Crystal record: Sr2CaNP (Imma)

Sr2CaNP was derived from Sr2CaNAs (Imma; itself a constructed crystal) by replacing As by P.

VASP relaxed the cell in PBEsol, with PBE PAW potentials (N, P, Ca_sv, Sr_sv), a 520 eV cutoff, Gaussian smearing of 0.02 eV. That geometry also served for the hybrid HSE06 (VASP). A copy was also relaxed with the machine-learned potential SevenNet-0+D3(BJ) and r2SCAN (VASP).

Computing times, on virtual CPUs of a shared Intel Xeon server
Method | k-points | One run
PBEsol (VASP) | 5×5×5 | not given
r2SCAN (VASP) | 5×5×5 | not given
TASK (GPAW) | 5×5×5 | 9.5 min on 6 CPUs
HSE06 (VASP) | 3×3×3 | not given
SevenNet-0+D3(BJ) | n/a | under 1 s on 1 CPU
One run is the wall time to compute the 10-atom cell from scratch, at fixed geometry with those k-points, plus any analysis of its bands, orbitals and charges, which differs between methods. Semilocal runs correct the energies, forces and stresses of HSE06 (VASP) for a coarse k-mesh, and a single run's time leaves them out.

A machine-learned potential finds that this structure, once disturbed, distorts and gains at least 17 meV per atom. The formation energy's elemental references include orthorhombic P. The HSE06 k-mesh is coarse, which can put its gap about 0.1 eV off.

Orthorhombic, Imma (No. 74), with a = 7.065 Å, b = 9.283 Å, c = 7.149 Å
N 4a (0, 0, 0)
Ca 4e (0, 1/4, 0.082)
P 4e (0, 1/4, 0.486)
Sr 8g (1/4, 0.038, 3/4)

Sr has 2 N at 2.54 and 2 P at 3.25 Å; Ca has 2 N at 2.39 and 3 P at 2.89 to 3.57 Å.

At 0 K, PBEsol finds it unstable, with imaginary vibration at the zone centre (down to 51i cm⁻¹).

Property | PBEsol | HSE06 | SevenNet-0+D3(BJ) | r2SCAN
Band gap (eV) | 0.46 | 1.32 | n/a | 0.87
Formation energy (eV/atom) | −0.960 | n/a | −1.003 | −1.089
Volume per atom (Å³) | 23.44 | n/a | 23.35 | 24.09
Harmonic-mean electron mass (m_e) | 0.199 | 0.262 | n/a | 0.269
Harmonic-mean hole mass (m_e) | 0.29 | 0.37 | n/a | 0.39

In PBEsol the gap is direct; the valence edge is mainly N p. TASK in the program GPAW disagrees on the harmonic-mean electron mass, giving 0.397 m_e.